Relaxed surfaces of Y2PbS (I41/amd)

Miller indices refer to the conventional cell with roughly a = 6.0 Å, c = 11.8 Å. A slab's termination, or an adsorbate's site, needn't be the most stable one. Unless it was free, the lattice is the bulk crystal's, which may come from another functional.

A (001) slab (6 Pb, 6 S and 12 Y atoms), relaxed in r2SCAN:
24
Lattice="5.9896 0 0 0 5.9896 0 0 0 30.2548" pbc="T T F"
Pb 0 4.492 7.381
Y 2.995 4.492 7.776
Y 0 1.497 7.95
S 2.995 1.497 7.871
Y 2.995 1.497 10.613
S 0 1.497 10.679
Y 0 4.492 10.745
Pb 2.995 4.492 10.765
Y 0 1.497 13.547
S 0 4.492 13.609
Pb 2.995 1.497 13.668
Y 2.995 4.492 13.788
Y 0 4.492 16.467
Pb 0 1.497 16.586
S 2.995 4.492 16.646
Y 2.995 1.497 16.708
Pb 0 4.492 19.49
Y 2.995 4.492 19.51
Y 0 1.497 19.642
S 2.995 1.497 19.576
Y 2.995 1.497 22.305
S 0 1.497 22.383
Y 0 4.492 22.478
Pb 2.995 4.492 22.874

A (100) slab (8 Pb, 8 S and 16 Y atoms), relaxed in r2SCAN:
32
Lattice="5.9896 0 0 0 11.7817 0 0 0 24.2844" pbc="T T F"
Pb 4.492 1.473 7.322
Pb 1.497 10.309 7.322
Y 1.497 1.647 7.845
S 1.497 4.495 7.8
Y 4.492 4.517 7.845
Y 1.497 7.264 7.845
S 4.492 7.287 7.8
Y 4.492 10.135 7.845
Y 4.492 1.371 10.501
Y 1.497 10.41 10.501
S 1.497 1.467 10.622
S 4.492 10.314 10.622
Y 1.497 4.33 10.71
Y 4.492 7.451 10.71
Pb 4.492 4.404 10.779
Pb 1.497 7.377 10.779
Pb 4.492 1.487 13.505
Pb 1.497 10.295 13.505
Y 1.497 1.561 13.574
Y 4.492 10.221 13.574
S 1.497 4.424 13.663
S 4.492 7.358 13.663
Y 4.492 4.52 13.783
Y 1.497 7.262 13.783
Y 4.492 1.374 16.439
Y 1.497 4.244 16.439
Y 4.492 7.538 16.439
Y 1.497 10.408 16.439
S 1.497 1.396 16.484
S 4.492 10.385 16.484
Pb 4.492 4.418 16.963
Pb 1.497 7.363 16.963

A (301) slab (12 Pb, 12 S and 24 Y atoms), relaxed in r2SCAN:
48
Lattice="5.9896 0 0 -2.9948 17.9245 0 0 0 26.6567" pbc="T T F"
S 4.492 2.17 7.735
Y 1.497 2.199 7.759
Pb 1.497 5.152 7.76
Y 4.492 4.828 8.251
Pb 4.492 7.961 8.311
Y 1.497 8.024 8.872
Y -1.497 10.787 9.423
S 1.497 10.762 9.38
Pb 1.497 16.412 9.845
Y 1.497 13.41 9.935
S -1.497 13.464 9.909
Y 4.492 1.523 10.403
Y -1.497 16.182 10.399
Pb 1.497 1.359 10.584
Y 1.497 4.498 10.879
S 4.492 4.405 10.995
Y 4.492 7.222 11.403
S 1.497 7.288 11.55
Y 1.497 10.078 12.219
Pb -1.497 10.142 12.282
Y -1.497 13.136 12.832
Pb 1.497 13.068 12.86
Y 1.497 16.1 13.048
S -1.497 15.974 13.169
S 4.492 0.95 13.487
Y 1.497 0.824 13.609
Y 4.492 3.788 13.825
Pb 1.497 3.856 13.796
Y 1.497 6.846 14.437
Pb 4.492 6.782 14.375
S 1.497 9.636 15.107
Y -1.497 9.702 15.254
S -1.497 12.519 15.661
Y 1.497 12.426 15.777
Pb 1.497 15.565 16.073
Y 4.492 0.742 16.258
Y -1.497 15.4 16.254
Y 1.497 3.513 16.722
S 4.492 3.46 16.748
Pb 1.497 0.512 16.811
Y 4.492 6.137 17.234
S 1.497 6.161 17.276
Y 1.497 8.9 17.784
Pb -1.497 8.963 18.346
Y -1.497 12.095 18.406
Pb 1.497 11.772 18.896
Y 1.497 14.725 18.898
S -1.497 14.754 18.922

A (301) slab (12 Pb, 12 S and 24 Y atoms), relaxed in r2SCAN:
48
Lattice="5.9896 0 0 -2.9948 17.9245 0 0 0 26.6186" pbc="T T F"
Pb 1.497 1.437 7.396
Y 4.492 1.826 7.959
Y 1.497 4.419 8.418
S 4.492 4.448 8.39
S 1.497 7.135 8.801
Y 4.492 7.153 8.844
Pb -1.497 10.199 8.767
Pb 1.497 13.076 9.223
Y 1.497 9.935 9.274
Y -1.497 13.175 9.771
Y 1.497 15.986 10.197
S -1.497 15.916 10.26
Y 1.497 0.78 10.442
S 4.492 0.892 10.555
Y 4.492 3.744 11.266
Pb 1.497 3.767 11.287
Y 1.497 6.81 11.694
Pb 4.492 6.737 11.752
Y -1.497 9.782 11.915
S 1.497 9.659 12.031
Y 1.497 12.488 12.358
S -1.497 12.565 12.491
Y -1.497 15.395 13.012
Pb 1.497 15.447 13.108
Pb 1.497 0.476 13.511
Y 4.492 0.528 13.606
S 4.492 3.358 14.127
Y 1.497 3.435 14.261
S 1.497 6.264 14.588
Y 4.492 6.141 14.703
Y 1.497 9.113 14.925
Pb -1.497 9.186 14.867
Pb 1.497 12.157 15.332
Y -1.497 12.179 15.353
S -1.497 15.031 16.064
Y 1.497 15.143 16.176
S 4.492 0.007 16.359
Y -1.497 17.861 16.422
Y 4.492 2.748 16.848
Y 1.497 5.988 17.345
Pb 1.497 2.847 17.395
S 1.497 8.788 17.818
Y 4.492 8.77 17.775
Pb 4.492 5.724 17.852
S -1.497 11.475 18.229
Y 1.497 11.504 18.201
Y -1.497 14.097 18.659
Pb 1.497 14.486 19.223

A (105) slab (10 Pb, 10 S and 20 Y atoms), relaxed in r2SCAN:
40
Lattice="5.9896 0 0 -2.9948 16.091 0 0 0 25.9274" pbc="T T F"
Y 1.497 3.09 7.788
S 4.492 3.037 7.863
Pb 1.497 9.88 7.942
Y -1.497 9.516 8.339
Pb 1.497 0.311 8.516
Y 4.492 0.551 9.096
S 4.492 7.151 9.582
Y 1.497 7.4 9.708
Y -1.497 13.872 10.013
S 1.497 13.915 10.067
Y 4.492 4.425 10.239
Pb 1.497 4.469 10.367
Pb -1.497 11.023 10.931
Y 1.497 11.197 10.918
S 4.492 1.592 11.648
Y 1.497 1.66 11.624
Y -1.497 8.253 12.162
S 1.497 8.274 12.262
Y 1.497 14.887 12.641
Pb -1.497 15.011 12.772
Pb 4.492 5.394 13.155
Y 1.497 5.517 13.287
S 1.497 12.13 13.665
Y -1.497 12.151 13.765
S 1.497 2.721 14.279
Y 4.492 2.654 14.303
Y 1.497 9.208 15.009
Pb -1.497 9.381 14.996
Pb 1.497 15.935 15.56
Y -1.497 15.979 15.689
S 1.497 6.489 15.86
Y 4.492 6.532 15.914
Y 1.497 13.004 16.22
S -1.497 13.253 16.346
Y 1.497 3.762 16.832
Pb 4.492 4.003 17.412
Y -1.497 10.889 17.588
Pb 1.497 10.525 17.985
Y 4.492 1.223 18.139
S 1.497 1.276 18.065
